Relaxed structures: Fm-3m SrF2(111) on Fd-3m Ge(111)

1 cell of SrF2(111) on 1 of Ge(111), with [01-1] along [10-1]; the film is strained by −2.0% and −2.0% in the plane and +1.9% along its normal. The learned potential PET-MAD placed the film on the substrate, for up to three pairs of terminations. DFT then relaxed up to 6 Å on each side of the interface, with the rest of the substrate held and the rest of the film rigid, and the same atoms of each slab alone.

The interface (12 F, 14 Ge, 1 H and 6 Sr atoms), relaxed in r2SCAN+rVV10:
33
Lattice="4.0008 0 0 -2.0004 3.4648 0 0 0 57.6" pbc="T T F"
H 2.011 1.156 7.271
Ge 2.009 1.157 8.812
Ge 0.008 2.312 9.592
Ge 0.007 2.311 12.037
Ge 0.007 0.001 12.859
Ge 0 0 15.308
Ge 2 1.155 16.124
Ge 2 1.155 18.574
Ge 0 2.31 19.391
Ge 0 2.31 21.841
Ge 0 0 22.658
Ge -1.995 3.459 25.126
Ge 2.003 1.15 25.937
Ge 1.987 1.16 28.419
Ge -0.018 2.317 29.168
F 1.991 3.451 31.618
Sr 1.991 1.141 32.455
F -0.009 2.295 33.338
F 1.992 1.139 34.956
Sr -0.008 2.294 35.836
F 1.992 3.449 36.704
F -0.008 2.294 38.359
Sr 1.992 3.449 39.23
F 1.992 1.139 40.101
F 1.992 3.449 41.755
Sr 1.992 1.139 42.626
F -0.008 2.294 43.497
F 1.992 1.139 45.152
Sr -0.011 2.29 46.025
F 1.992 3.451 46.902
F -0.005 2.293 48.526
Sr 1.996 3.446 49.407
F 1.994 1.141 50.272

The strained slab of Fm-3m SrF2(111) alone (12 F and 6 Sr atoms), relaxed in r2SCAN+rVV10:
18
Lattice="4.0008 0 0 -2.0004 3.4648 0 0 0 32" pbc="T T F"
F 1.996 3.445 6.656
Sr 1.994 1.133 7.522
F -0.005 2.287 8.403
F 1.995 1.135 10.025
Sr -0.007 2.288 10.902
F 1.993 3.443 11.777
F -0.007 2.288 13.431
Sr 1.994 3.443 14.302
F 1.993 1.133 15.173
F 1.994 3.443 16.828
Sr 1.994 1.133 17.699
F -0.007 2.288 18.57
F 1.994 1.133 20.224
Sr -0.009 2.284 21.098
F 1.993 3.445 21.975
F -0.004 2.288 23.598
Sr 1.997 3.441 24.479
F 1.995 1.135 25.344
